Relaxed point defects in SbF5 (C2/c)

Each is one defect in a periodic cell, named by the atoms that it adds and removes. Nearby atoms may have rearranged, and its site needn't be the most stable one. Unless it was free, the lattice is the bulk crystal's, which may come from another functional.

One F vacancy (F59Sb12, charge -1), loosely relaxed in r2SCAN+rVV10:
71
Lattice="-9.4877 0 -0.4055 -1.3929 7.3357 -6.9767 -1.3929 -7.3357 -6.9767" pbc="T T T"
F -10.903 -0.76 -13.351
F -8.348 -1.745 -12.471
F -3.617 0.731 -12.273
F -10.538 1.678 -11.781
F -5.785 -0.762 -11.726
F -8.148 0.898 -11.068
F -3.375 -1.575 -10.968
Sb -9.186 -2.461 -10.757
Sb -9.174 2.415 -10.751
Sb -4.461 -0.102 -10.587
F -10.203 -0.916 -10.546
F -10.228 3.927 -10.488
F -5.485 -3.34 -10.372
F -5.44 1.471 -10.342
F -7.814 -1.699 -9.774
F -7.816 3.194 -9.756
F -3.112 -4.148 -9.574
F -3.074 0.682 -9.606
F -10.023 -3.186 -9.063
F -10.049 1.652 -9.08
F -5.226 -0.921 -9.033
F -5.308 4.131 -8.89
F -7.555 0.793 -8.255
F -7.515 -4.089 -8.18
F -7.523 5.606 -8.167
F -2.719 -1.705 -8.048
F -2.762 3.15 -7.997
F -9.883 -5.787 -7.581
F -9.857 -0.882 -7.616
F -9.855 3.934 -7.63
F -5.098 -3.331 -7.451
Sb -10.873 -2.418 -7.375
Sb -10.877 2.397 -7.393
F -5.127 6.423 -7.43
Sb -6.144 -4.835 -7.17
Sb -5.939 0.276 -7.179
Sb -6.123 4.871 -7.194
F -7.082 3.293 -6.963
Sb -1.399 7.328 -6.975
F -7.148 -6.387 -6.94
F -7.005 -1.293 -6.902
F -2.451 0.885 -6.754
F -2.405 5.773 -6.769
F -2.41 -3.953 -6.726
F -9.512 -3.174 -6.36
F -9.56 1.667 -6.312
F -4.775 -5.604 -6.174
F -4.74 4.108 -6.208
F -4.674 -0.801 -6.04
F -6.978 -4.121 -5.471
F -2.221 -1.673 -5.279
F -7.067 0.875 -5.317
F -2.24 3.16 -5.301
F -9.148 4.119 -4.806
F -9.241 -0.758 -4.723
F -4.478 -3.221 -4.598
F -4.456 1.714 -4.637
F -6.785 3.327 -4.011
F -2.08 -3.951 -3.857
F -6.854 -1.557 -3.937
Sb -7.832 0.02 -3.78
F -2.099 0.883 -3.825
Sb -3.116 -2.419 -3.628
Sb -3.092 2.441 -3.604
F -8.908 1.508 -3.406
F -4.146 -0.91 -3.288
F -6.507 0.72 -2.659
F -1.76 -1.697 -2.576
F -8.677 -0.767 -2.063
F -3.94 1.732 -1.909
F -1.388 0.748 -0.991

One interstitial F atom (F61Sb12, charge +1), loosely relaxed in r2SCAN+rVV10:
73
Lattice="-9.4877 0 -0.4055 -1.3929 7.3357 -6.9767 -1.3929 -7.3357 -6.9767" pbc="T T T"
F -10.91 -0.828 -13.361
F -8.345 -1.737 -12.487
F -3.695 0.569 -12.279
F -10.474 1.622 -11.754
F -5.847 -0.92 -11.58
F -3.405 2.523 -11.458
F -8.103 0.809 -11.003
Sb -9.193 -2.496 -10.797
F -3.437 -1.698 -10.814
Sb -9.096 2.357 -10.745
F -10.207 -0.958 -10.541
Sb -4.493 -0.194 -10.54
F -10.107 3.906 -10.502
F -5.487 -3.355 -10.332
F -5.481 1.367 -10.316
F -7.838 -1.767 -9.755
F -7.707 3.123 -9.777
F -3.089 -4.213 -9.591
F -3.107 0.597 -9.583
F -10.053 -3.238 -9.1
F -9.954 1.634 -9.06
F -5.294 4.277 -9.02
F -5.31 -0.893 -8.838
F -7.548 -4.178 -8.167
F -7.489 0.675 -8.204
F -7.508 5.615 -8.224
F -2.774 -1.636 -8.018
F -2.698 3.11 -8.037
F -9.839 -0.932 -7.651
F -9.927 -5.844 -7.558
F -9.821 3.928 -7.63
Sb -10.893 -2.446 -7.471
F -5.123 6.417 -7.489
F -5.151 -3.371 -7.427
F -5.083 1.428 -7.442
Sb -10.831 2.387 -7.389
Sb -6.148 -4.927 -7.201
Sb -6.141 -0.074 -7.17
Sb -6.144 4.885 -7.195
F -7.138 -6.482 -6.959
F -7.1 3.304 -7.022
Sb -1.399 7.239 -7.001
F -7.173 -1.596 -6.899
F -2.481 -3.942 -6.84
F -2.398 5.68 -6.82
F -2.369 0.852 -6.745
F -9.643 -3.197 -6.319
F -9.483 1.642 -6.349
F -4.725 4.115 -6.282
F -4.758 -5.656 -6.2
F -4.787 -0.823 -6.116
F -6.927 -4.206 -5.473
F -6.979 0.718 -5.501
F -2.29 -1.643 -5.282
F -2.211 3.136 -5.305
F -9.193 -0.799 -4.813
F -9.161 4.101 -4.844
F -4.462 1.736 -4.669
F -4.256 -3.252 -4.622
F -6.788 3.301 -4.076
F -6.791 -1.537 -4.043
Sb -7.835 -0.009 -3.818
F -2.157 0.829 -3.839
F -1.745 -3.703 -3.597
Sb -3.248 -2.08 -3.635
F -8.884 1.507 -3.578
Sb -3.092 2.437 -3.628
F -4.346 -0.645 -3.375
F -6.503 0.763 -2.779
F -1.774 -1.599 -2.643
F -8.653 -0.784 -2.126
F -3.936 1.697 -1.935
F -1.375 0.661 -1.032

One interstitial Sb atom (F60Sb13, charge +5), loosely relaxed in r2SCAN+rVV10:
73
Lattice="-9.4877 0 -0.4055 -1.3929 7.3357 -6.9767 -1.3929 -7.3357 -6.9767" pbc="T T T"
F -10.816 -0.793 -13.485
F -8.318 -1.765 -12.353
F -3.516 0.644 -12.336
F -10.331 1.564 -11.802
F -5.781 -0.816 -11.518
Sb -9.215 -2.539 -10.766
F -3.413 -1.578 -10.746
F -7.953 0.441 -10.744
Sb -4.379 0.004 -10.623
Sb -8.962 1.971 -10.647
F -10.198 -0.994 -10.397
F -5.433 1.53 -10.358
F -5.568 -3.304 -10.287
F -8.027 3.212 -9.669
F -3.022 0.796 -9.638
F -3.181 -4.059 -9.515
F -7.94 -1.974 -9.529
F -10.046 1.586 -9.098
F -10.249 -3.331 -8.979
F -5.271 -0.555 -8.772
F -5.213 4.22 -8.831
F -2.836 -1.441 -8.162
F -7.418 0.99 -8.153
F -7.475 5.559 -8.185
F -2.639 3.225 -8.133
F -9.866 -5.894 -7.823
F -9.76 3.954 -7.679
F -4.828 1.927 -7.466
Sb -10.857 7.223 -7.467
F -9.716 -1.424 -7.356
F -5.285 -3.446 -7.294
F -5.22 6.565 -7.346
Sb -1.882 -2.635 -7.171
Sb -5.909 0.473 -7.237
F -7.24 -6.283 -7.103
Sb -6.087 4.921 -7.129
Sb -5.752 -5.212 -7.015
F -7.781 -3.638 -7.025
F -7.215 -1.213 -6.994
Sb -1.393 2.509 -6.961
F -2.797 -4.194 -6.887
F -7.018 3.324 -6.852
F -2.332 5.651 -6.88
F -2.392 0.944 -6.768
F -9.516 1.661 -6.416
F -10.084 -3.409 -6.223
F -4.649 4.264 -6.164
F -4.381 -6.002 -6.117
F -4.876 -0.575 -6.134
Sb -8.468 -2.252 -5.971
F -2.461 -1.763 -5.529
F -6.996 0.94 -5.509
F -2.229 3.295 -5.318
F -6.445 -4.692 -5.203
F -9.204 -0.722 -5.033
F -9.215 4.11 -4.791
F -4.477 1.796 -4.66
F -4.538 -3.146 -4.583
F -7.014 -1.425 -4.532
F -8.492 -3.315 -4.385
F -2.15 -3.982 -3.894
F -2.102 1.013 -3.86
F -6.913 3.167 -3.873
Sb -7.708 0.26 -3.783
F -8.984 1.56 -3.692
Sb -3.1 2.563 -3.665
Sb -3.134 -2.436 -3.578
F -4.097 -0.864 -3.374
F -1.584 -1.642 -2.917
F -6.232 0.695 -2.812
F -8.543 -0.78 -2.378
F -3.92 1.727 -1.878
F -1.335 0.605 -1.129

One interstitial Sb atom (F60Sb13, charge +3), loosely relaxed in r2SCAN+rVV10:
73
Lattice="-9.4877 0 -0.4055 -1.3929 7.3357 -6.9767 -1.3929 -7.3357 -6.9767" pbc="T T T"
F -10.931 -0.715 -13.382
F -8.414 -1.651 -12.563
F -3.671 0.747 -12.17
F -10.695 1.546 -11.785
F -5.855 -0.768 -11.505
F -8.189 0.859 -10.982
Sb -9.262 -2.353 -10.833
Sb -9.317 2.312 -10.831
F -3.491 -1.636 -10.693
F -3.031 3.173 -10.592
F -10.245 -0.8 -10.543
Sb -4.462 -0.067 -10.502
F -7.725 3.339 -10.369
F -5.573 -3.373 -10.222
F -5.482 1.468 -10.168
F -7.887 -1.681 -9.775
F -3.182 -4.11 -9.477
F -3.111 0.658 -9.453
F -10.12 -3.104 -9.137
F -9.96 1.796 -9.053
F -5.12 4.048 -8.868
F -5.368 -0.718 -8.717
F -7.406 5.48 -8.402
F -7.519 -4.211 -8.338
F -7.624 0.858 -8.261
F -2.692 3.329 -7.997
F -2.859 -1.619 -7.712
F -9.783 4.093 -7.693
F -9.903 -5.719 -7.582
F -9.861 -0.844 -7.619
F -5.123 6.412 -7.561
Sb -6.3 -5.204 -7.374
Sb -10.823 -2.418 -7.403
F -5.036 1.663 -7.387
Sb -10.831 2.602 -7.338
F -7.353 -6.708 -7.185
F -5.326 -3.514 -7.171
Sb -6.22 0.27 -7.234
Sb -6.124 4.885 -7.188
F -7.086 3.293 -7.04
Sb -1.449 -7.252 -6.922
F -7.089 -1.375 -6.776
F -2.343 -3.958 -6.714
F -2.351 1.058 -6.724
F -2.434 5.853 -6.737
F -9.408 -3.143 -6.433
F -9.46 1.844 -6.335
F -5.022 -5.827 -6.184
F -4.906 -0.607 -6.057
F -4.767 4.201 -6.129
F -7.23 -4.402 -5.707
F -7.037 0.925 -5.517
F -2.213 3.342 -5.269
Sb -5.667 -2.46 -5.126
F -2.052 -1.831 -5.111
F -9.256 4.279 -4.87
F -9.225 -0.515 -4.832
F -4.426 1.758 -4.666
F -3.894 -3.648 -4.611
F -6.888 3.423 -4.145
F -6.936 -1.225 -3.942
F -2.08 0.962 -3.868
Sb -8.02 0.403 -3.777
F -8.724 -3.351 -3.692
F -4.186 -1.451 -3.662
Sb -3.072 2.524 -3.643
F -9.054 1.901 -3.522
Sb -2.682 -2.666 -3.431
F -6.527 1.024 -2.888
F -1.654 -1.501 -2.462
F -8.7 -0.509 -2.154
F -3.91 1.582 -1.98
F -1.429 0.848 -0.937

One interstitial Sb atom (F60Sb13, charge +4, atomic moments summing to 0.9 μB), loosely relaxed in r2SCAN+rVV10:
73
Lattice="-9.4877 0 -0.4055 -1.3929 7.3357 -6.9767 -1.3929 -7.3357 -6.9767" pbc="T T T"
F -10.874 -0.797 -13.461
F -8.346 -1.714 -12.383
F -3.568 0.691 -12.362
F -10.331 1.505 -11.807
F -5.811 -0.755 -11.549
Sb -9.22 -2.509 -10.782
F -3.435 -1.544 -10.79
F -7.973 0.6 -10.811
Sb -4.404 0.035 -10.635
Sb -9.039 2.087 -10.625
F -10.202 -0.976 -10.378
F -5.439 1.568 -10.365
F -5.577 -3.268 -10.282
F -3.028 0.804 -9.654
F -7.924 -1.927 -9.575
F -7.925 3.155 -9.624
F -3.2 -4.052 -9.514
F -10.216 -3.345 -9.051
F -10.062 1.584 -9.061
F -5.244 -0.555 -8.798
F -5.221 4.209 -8.837
F -7.488 5.573 -8.202
F -2.77 -1.504 -8.118
F -7.419 0.96 -8.132
F -2.647 3.209 -8.115
F -9.87 -5.908 -7.828
F -9.765 3.936 -7.704
F -4.877 1.893 -7.466
Sb -10.89 7.228 -7.471
F -7.637 -3.842 -7.409
F -5.19 6.545 -7.401
F -5.187 -3.372 -7.342
F -9.663 -1.515 -7.324
Sb -5.919 0.405 -7.217
Sb -5.963 -5.038 -7.112
Sb -1.767 -2.681 -7.144
Sb -6.097 4.939 -7.141
F -7.225 -6.371 -7.031
F -7.064 -1.282 -7.029
F -2.755 -4.2 -6.878
Sb -1.397 2.498 -6.941
F -2.371 5.659 -6.88
F -7.037 3.351 -6.849
F -2.403 0.942 -6.729
F -9.525 1.672 -6.374
F -9.97 -3.615 -6.302
F -4.606 -5.839 -6.176
F -4.781 -0.552 -6.128
F -4.684 4.275 -6.14
Sb -8.282 -2.464 -5.912
F -2.352 -1.825 -5.48
F -6.971 0.873 -5.498
F -6.65 -4.409 -5.267
F -2.24 3.316 -5.311
F -9.077 -0.754 -4.983
F -9.21 4.141 -4.826
F -4.501 1.823 -4.663
F -4.51 -3.138 -4.594
F -6.9 -1.471 -4.344
F -8.597 -3.458 -4.055
F -2.113 -3.975 -3.881
F -2.126 1.033 -3.856
F -6.908 3.204 -3.91
Sb -7.747 0.198 -3.78
F -8.973 1.551 -3.657
Sb -3.128 2.583 -3.659
Sb -3.113 -2.434 -3.578
F -4.087 -0.867 -3.367
F -1.586 -1.637 -2.874
F -6.308 0.725 -2.782
F -8.582 -0.789 -2.312
F -4.046 1.783 -1.937
F -1.362 0.624 -1.131

One interstitial Sb atom (F60Sb13, charge +2, atomic moments summing to 0.9 μB), loosely relaxed in r2SCAN+rVV10:
73
Lattice="-9.4877 0 -0.4055 -1.3929 7.3357 -6.9767 -1.3929 -7.3357 -6.9767" pbc="T T T"
Sb -2.833 0.045 -13.868
F -10.924 -0.76 -13.349
F -3.656 0.72 -12.168
F -10.701 1.569 -11.75
F -5.852 -0.772 -11.545
F -8.247 0.757 -11.128
Sb -9.256 -2.383 -10.822
Sb -9.275 2.268 -10.805
F -3.512 -1.644 -10.716
F -3.058 3.25 -10.593
F -10.273 -0.851 -10.538
Sb -4.489 -0.075 -10.49
F -5.605 -3.365 -10.274
F -5.453 1.516 -10.295
F -7.726 3.161 -10.2
F -7.875 -1.677 -9.8
F -3.241 -4.1 -9.463
F -3.093 0.648 -9.498
F -10.08 -3.117 -9.113
F -10.051 1.725 -9.067
F -5.154 4.07 -8.893
F -5.397 -0.646 -8.78
F -7.653 0.947 -8.546
F -7.54 -4.207 -8.299
F -7.46 5.408 -8.32
F -2.685 3.327 -7.965
F -2.798 -1.624 -7.779
F -9.751 4.017 -7.682
F -9.81 -0.838 -7.633
F -4.797 1.759 -7.622
F -5.136 6.387 -7.557
F -9.894 -5.755 -7.526
Sb -10.792 -2.398 -7.389
Sb -6.307 -5.194 -7.341
Sb -6.255 0.588 -7.321
Sb -10.833 2.542 -7.347
F -5.352 -3.478 -7.222
Sb -6.093 4.829 -7.208
F -7.315 -6.727 -7.132
F -6.981 3.171 -7.047
F -2.305 -3.944 -6.718
F -7.079 -1.339 -6.705
F -2.355 1.006 -6.699
F -2.422 5.808 -6.719
F -9.38 -3.126 -6.418
F -9.461 1.784 -6.342
F -4.955 -5.798 -6.233
F -4.809 -0.65 -6.095
F -4.74 4.178 -6.123
F -7.205 -4.428 -5.689
F -7.012 5.587 -5.594
Sb -5.779 -2.23 -5.353
F -7.137 1.041 -5.313
F -2.205 3.296 -5.264
F -2.024 -1.761 -5.152
F -9.235 4.22 -4.861
F -3.912 -3.532 -4.683
F -9.262 -0.517 -4.725
F -4.458 1.747 -4.674
F -6.888 3.382 -4.076
F -6.916 -1.163 -3.892
F -2.113 0.957 -3.848
F -8.677 -3.385 -3.686
Sb -8.041 0.431 -3.704
F -4.149 -1.319 -3.613
Sb -3.107 2.517 -3.645
Sb -2.741 -2.6 -3.489
F -9.128 1.888 -3.382
F -6.601 1.02 -2.697
F -1.661 -1.529 -2.456
F -8.716 -0.555 -2.098
F -3.953 1.602 -1.984
F -1.422 0.813 -0.904

F in place of one Sb atom (F61Sb11, charge -1, atomic moments summing to 1 μB), loosely relaxed in r2SCAN+rVV10:
72
Lattice="-9.4877 0 -0.4055 -1.3929 7.3357 -6.9767 -1.3929 -7.3357 -6.9767" pbc="T T T"
F -11.322 -0.803 -13.335
F -8.377 -1.679 -12.453
F -3.759 1.044 -12.017
F -10.55 1.637 -11.805
F -5.884 -0.672 -11.469
F -8.175 0.899 -10.987
Sb -9.215 -2.458 -10.773
Sb -9.216 2.428 -10.785
F -3.517 -1.466 -10.708
F -3.406 3.356 -10.723
F -10.228 -0.909 -10.574
Sb -4.466 0.148 -10.552
F -5.513 -3.362 -10.302
F -5.586 1.577 -10.07
F -7.885 3.22 -9.758
F -7.871 -1.721 -9.723
F -3.108 -4.139 -9.546
F -3.154 0.764 -9.36
F -10.069 -3.214 -9.105
F -10.074 1.71 -9.085
F -5.312 -0.723 -8.847
F -5.291 4.161 -8.846
F -7.535 -4.234 -8.208
F -7.529 0.751 -8.162
F -7.465 5.676 -8.166
F -2.77 -1.722 -7.98
F -2.777 3.238 -7.925
F -9.713 -5.807 -7.832
F -9.872 -0.929 -7.663
F -9.866 3.994 -7.616
F -5.133 -3.394 -7.447
Sb -10.874 2.452 -7.379
F -5.066 6.435 -7.401
F -5.141 1.558 -7.336
Sb -6.14 -4.937 -7.191
Sb -6.138 -0.011 -7.177
Sb -6.112 4.912 -7.156
F -1.456 -7.052 -7.137
F -7.156 -6.477 -6.952
Sb -1.394 -2.469 -6.981
F -7.133 -1.582 -7.018
F -7.139 3.381 -6.918
F -2.391 -4.017 -6.746
F -2.403 0.92 -6.691
F -2.207 6.014 -6.462
F -9.491 -3.242 -6.424
F -9.507 1.705 -6.371
F -4.775 -5.674 -6.174
F -4.751 -0.774 -6.189
F -4.754 4.175 -6.119
F -6.973 -4.184 -5.512
F -6.969 0.697 -5.507
F -2.2 -1.732 -5.275
F -2.216 3.218 -5.265
F -9.125 -0.782 -4.98
F -9.183 4.16 -4.843
F -4.384 -3.234 -4.595
F -4.418 1.709 -4.638
F -6.69 -1.601 -4.274
F -6.794 3.352 -4.056
Sb -7.806 -0.165 -3.793
F -2.056 0.914 -3.794
F -8.862 -3.38 -3.636
Sb -3.047 -2.449 -3.568
F -8.76 1.441 -3.63
Sb -3.077 2.46 -3.599
F -4.079 -0.914 -3.367
F -6.38 0.66 -2.895
F -1.709 -1.659 -2.552
F -8.503 -1.041 -2.31
F -3.879 1.669 -1.901
F -1.299 0.832 -1.159

F in place of one Sb atom (F61Sb11, charge -3, atomic moments summing to 0.9 μB), loosely relaxed in r2SCAN+rVV10:
72
Lattice="-9.4877 0 -0.4055 -1.3929 7.3357 -6.9767 -1.3929 -7.3357 -6.9767" pbc="T T T"
F -10.967 -0.544 -13.483
F -8.438 -1.587 -12.505
F -4.015 -1.174 -12.544
F -3.962 1.233 -12.116
F -10.579 1.71 -11.901
F -6.139 -0.882 -11.335
F -8.251 0.927 -11.021
Sb -4.437 -0.134 -10.915
Sb -9.249 -2.357 -10.797
Sb -9.267 2.474 -10.839
F -3.373 3.33 -10.669
F -10.293 -0.836 -10.57
F -3.738 -1.796 -10.282
F -5.572 -3.564 -10.219
F -5.519 1.249 -10.154
F -3.056 0.543 -9.788
F -7.932 3.243 -9.798
F -8.003 -1.635 -9.632
F -3.062 -4.247 -9.505
F -10.098 -3.167 -9.132
F -10.145 1.769 -9.145
F -5.287 4.141 -8.823
F -5.348 -0.807 -8.728
F -7.497 -4.136 -8.243
F -7.527 0.748 -8.217
F -7.381 5.695 -8.244
F -2.76 -1.685 -7.883
F -2.828 3.251 -7.919
F -9.853 -0.916 -7.593
F -9.926 4.023 -7.61
F -5.083 -3.431 -7.44
Sb -10.849 -2.47 -7.371
F -5.109 1.566 -7.422
F -5.044 6.436 -7.359
Sb -6.161 -4.927 -7.225
Sb -6.137 0.003 -7.182
Sb -6.112 4.929 -7.138
F -7.226 -6.436 -7.001
Sb -1.422 2.469 -6.989
F -1.393 7.328 -6.976
F -7.162 -1.561 -6.943
F -7.192 3.433 -6.924
F -2.421 0.916 -6.768
F -2.344 -4.026 -6.748
F -9.512 1.683 -6.475
F -9.442 -3.251 -6.443
F -4.888 -5.691 -6.121
F -4.746 -0.742 -6.148
F -4.777 4.137 -6.118
F -6.926 0.814 -5.638
F -6.985 -4.141 -5.538
F -2.125 -1.769 -5.215
F -2.175 3.168 -5.229
F -9.211 4.244 -4.856
F -4.274 1.64 -4.731
F -4.342 -3.237 -4.566
F -9.22 -0.539 -4.568
F -6.756 -1.245 -4.212
F -8.533 1.797 -4.071
F -6.7 3.566 -4.139
F -1.984 0.836 -3.796
F -8.904 -3.333 -3.695
Sb -3.026 2.358 -3.566
Sb -3.005 -2.474 -3.523
Sb -7.837 0.133 -3.441
F -4.02 -0.927 -3.338
F -6.135 0.882 -3.024
F -1.69 -1.714 -2.463
F -8.309 -1.24 -2.245
F -3.837 1.587 -1.859
F -8.255 1.166 -1.808
F -1.303 0.532 -0.871

Sb in place of one F atom (F59Sb13, charge +2), loosely relaxed in r2SCAN+rVV10:
72
Lattice="-9.4877 0 -0.4055 -1.3929 7.3357 -6.9767 -1.3929 -7.3357 -6.9767" pbc="T T T"
F -10.873 -0.721 -13.429
F -8.409 -1.664 -12.484
F -3.632 0.464 -12.185
F -5.911 -1.107 -11.854
F -3.175 -2.216 -11.687
F -10.799 1.776 -11.358
F -8.312 0.925 -11.116
Sb -9.194 -2.438 -10.771
Sb -4.398 -1.148 -10.745
Sb -9.168 2.522 -10.731
F -10.406 -1.022 -10.589
F -3.517 3.419 -10.596
F -10.157 4.053 -10.368
F -5.212 -3.208 -10.332
F -5.337 1.607 -10.233
F -7.702 3.186 -9.815
F -7.956 -1.5 -9.75
F -2.983 -4.176 -9.611
Sb -3.61 1.623 -9.434
F -10.016 -3.21 -9.064
F -9.827 1.741 -8.953
F -5.284 4.26 -8.943
F -5.565 -0.998 -8.631
F -7.473 -4.066 -8.218
F -7.522 5.624 -8.242
F -2.74 -1.684 -8.061
F -7.435 0.895 -8.055
F -2.607 3.15 -8.05
F -4.895 1.38 -7.677
F -9.865 -0.921 -7.629
F -9.921 -5.678 -7.46
F -9.808 4.017 -7.491
F -5.157 6.492 -7.473
Sb -10.88 -2.462 -7.41
F -5.15 -3.325 -7.32
Sb -10.691 2.418 -7.291
Sb -6.161 4.956 -7.175
Sb -6.191 -4.859 -7.133
Sb -6.188 -0.079 -7.097
F -2.397 5.825 -7.057
Sb -1.408 -7.268 -6.967
F -7.221 -6.394 -6.97
F -2.29 0.895 -7.048
F -7.098 3.358 -6.967
F -2.497 -3.924 -6.709
F -7.298 -1.497 -6.656
F -4.716 4.095 -6.365
F -9.597 -3.188 -6.281
F -9.465 1.598 -6.193
F -4.735 -0.605 -6.065
F -4.891 -5.599 -6.034
F -7.154 -4.094 -5.499
F -6.855 0.853 -5.446
F -2.357 2.917 -5.376
F -2.247 -1.647 -5.301
F -9.104 -0.646 -4.752
F -9.016 3.964 -4.835
F -4.395 -3.095 -4.634
F -4.502 1.835 -4.456
F -6.726 -1.456 -3.977
F -6.585 3.501 -3.976
F -2.049 0.81 -3.852
Sb -7.732 0.095 -3.737
Sb -3.147 -2.202 -3.615
F -8.721 1.659 -3.524
Sb -3.004 2.363 -3.521
F -4.171 -0.69 -3.335
F -1.699 -1.594 -2.655
F -6.362 0.842 -2.727
F -8.6 -0.609 -2.089
F -3.845 1.77 -1.837
F -1.361 0.89 -0.991

Sb in place of one F atom (F59Sb13, charge +4), loosely relaxed in r2SCAN+rVV10:
72
Lattice="-9.4877 0 -0.4055 -1.3929 7.3357 -6.9767 -1.3929 -7.3357 -6.9767" pbc="T T T"
F -3.417 0.73 -13.247
F -10.866 -0.748 -12.642
F -8.343 -1.729 -12.411
F -5.216 -1.319 -12.308
Sb -4.358 2.022 -11.941
F -10.852 1.932 -11.829
F -8.49 0.923 -11.205
Sb -9.362 2.513 -10.821
Sb -9.1 -2.485 -10.636
F -5.928 0.39 -10.63
F -3.524 0.415 -10.6
F -3.146 -2.018 -10.524
Sb -4.757 -1.119 -10.531
F -3.505 3.634 -10.52
F -5.369 -3.099 -10.325
F -10.089 -0.97 -10.233
F -7.564 -1.674 -9.902
F -7.87 3.146 -9.908
F -3.167 -4.281 -9.349
F -10.146 1.734 -9.134
F -5.704 4.424 -9.056
F -9.925 -3.168 -8.885
F -5.117 -1.055 -8.65
F -7.512 0.742 -8.335
F -7.564 -3.979 -8.24
F -9.406 -6.192 -7.868
F -2.775 3.253 -7.946
F -2.718 -1.781 -7.816
F -5.102 1.541 -7.818
F -8.108 5.915 -7.795
F -9.767 -0.709 -7.594
F -9.836 3.992 -7.623
F -5.516 6.508 -7.61
F -5.067 -3.33 -7.355
Sb -10.01 6.802 -7.41
Sb -10.703 -2.26 -7.267
Sb -6.237 -4.754 -7.221
Sb -6.157 0.123 -7.227
F -7.426 3.414 -7.178
Sb -6.401 4.936 -7.215
F -7.117 -1.45 -6.958
Sb -1.404 2.451 -6.992
F -2.016 5.728 -7.008
F -7.114 -6.344 -6.907
F -2.449 0.937 -6.718
F -2.203 -3.937 -6.473
F -9.513 1.737 -6.392
F -4.967 4.064 -6.447
F -4.74 -5.604 -6.266
F -9.403 -3.05 -6.227
F -4.793 -0.47 -6.114
F -7.01 0.975 -5.621
F -7.009 -4.08 -5.525
F -2.154 -1.576 -5.176
F -2.167 3.222 -5.21
F -9.23 -0.605 -4.964
F -4.229 -3.154 -4.677
F -9.065 4.114 -4.689
F -4.482 2.013 -4.613
F -6.834 -1.441 -4.244
Sb -7.825 0.117 -3.986
F -6.693 3.322 -3.935
F -2.125 0.845 -3.827
F -8.861 1.602 -3.565
Sb -3.02 2.446 -3.592
F -8.881 -3.242 -3.516
Sb -3.163 -2.077 -3.521
F -4.306 -0.638 -3.529
F -6.44 0.75 -2.913
F -8.691 -0.832 -2.372
F -1.928 -1.396 -2.34
F -4.039 1.839 -1.95

Sb in place of one F atom (F59Sb13, charge -2), loosely relaxed in r2SCAN+rVV10:
72
Lattice="-9.4877 0 -0.4055 -1.3929 7.3357 -6.9767 -1.3929 -7.3357 -6.9767" pbc="T T T"
F -11.032 -0.667 -13.397
F -3.785 0.727 -12.353
F -8.635 -1.353 -12.312
F -10.71 1.67 -11.878
F -5.891 -0.99 -11.845
F -3.332 -1.611 -11.172
F -8.273 0.952 -11.091
Sb -4.537 -0.251 -10.789
Sb -9.389 2.425 -10.803
Sb -9.256 -2.134 -10.663
F -5.561 -3.402 -10.386
F -5.635 1.223 -10.432
F -10.371 -0.694 -10.316
F -8.019 3.263 -9.851
F -3.222 0.634 -9.755
F -7.94 -1.382 -9.562
F -3.299 -4.219 -9.275
F -5.079 -1.222 -9.259
F -10.121 1.636 -9.222
F -5.578 4.135 -9.161
F -9.991 -3.04 -8.967
F -7.697 -4.108 -8.208
F -2.76 -1.673 -8.17
F -7.628 5.744 -8.244
Sb -3.344 2.687 -8.07
F -10.945 3.476 -7.792
F -8.121 1.218 -7.67
F -5.102 1.749 -7.699
F -10.049 -5.665 -7.486
F -5.3 -3.361 -7.514
F -10.051 -0.778 -7.504
F -5.228 6.304 -7.475
Sb -6.278 -0.378 -7.343
Sb -6.321 -4.892 -7.232
Sb -6.393 4.84 -7.137
F -7.326 -6.439 -7.02
Sb -1.532 -2.376 -6.977
F -8.605 3.655 -6.989
F -2.7 1.251 -6.941
F -2.501 5.848 -6.856
F -2.6 -3.878 -6.759
Sb -9.698 2.064 -6.795
F -7.352 -1.814 -6.612
F -4.041 3.799 -6.636
F -4.68 -0.94 -6.438
F -9.717 -3.117 -6.294
F -4.957 -5.608 -6.192
F -7.167 -4.184 -5.543
F -2.42 -1.581 -5.351
F -6.577 0.424 -5.42
F -8.266 1.946 -5.058
F -9.313 -0.411 -4.96
F -2.015 3.137 -4.935
F -4.767 -3.078 -4.825
F -4.399 1.696 -4.67
F -9.271 4.307 -4.505
F -2.42 -3.923 -4.089
F -6.736 3.747 -3.98
Sb -7.923 0.343 -3.94
Sb -3.418 -2.366 -3.764
F -7.173 -1.368 -3.816
F -9.056 -3.385 -3.649
F -2.167 0.795 -3.644
Sb -3.087 2.421 -3.564
F -4.357 -0.79 -3.507
F -9.18 1.373 -2.96
F -6.596 1.083 -2.861
F -1.998 -1.774 -2.697
F -8.75 -0.774 -2.075
F -4.122 1.687 -1.926
F -1.587 0.811 -0.941
Sb -0.088 0.048 -0.141
